Relaxed surfaces of ZnSiS3 (C2/m)

Miller indices refer to the conventional cell with roughly a = 10.6 Å, b = 6.6 Å, c = 7.7 Å, beta = 124.2°. A slab's termination, or an adsorbate's site, needn't be the most stable one. Unless it was free, the lattice is the bulk crystal's, which may come from another functional.

A (11-1) slab (18 S, 6 Si and 6 Zn atoms), relaxed in r2SCAN:
30
Lattice="6.248 0 0 -1.1386 7.2773 0 0 0 27.3144" pbc="T T F"
S -0.614 4.662 6.99
S 5.423 0.676 7.336
Zn 1.351 4.387 7.984
S 2.205 2.209 8.1
Si 4.742 6.064 8.26
Si 0.435 1.344 8.916
S 2.975 5.371 9.288
S -0.253 6.77 9.848
Zn 3.47 3.127 9.887
S 5.773 2.74 10.284
S 2.858 2.176 11.999
Zn 5.177 1.834 12.419
S 1.433 5.432 12.435
S 4.507 6.904 13.109
Si 1.928 3.566 13.338
Si 2.731 6.119 13.977
S 0.153 2.781 14.205
Zn 0.62 0.573 14.896
S 3.226 4.253 14.88
S 2.94 0.231 15.316
S 5.134 6.944 17.031
Zn 1.189 6.558 17.428
S 4.912 2.914 17.466
S 1.684 4.313 18.026
Si 5.363 1.063 18.399
Si -0.083 3.62 19.054
S 3.593 0.198 19.214
Zn 3.308 5.297 19.33
S 0.375 1.731 19.978
S 5.273 5.023 20.324
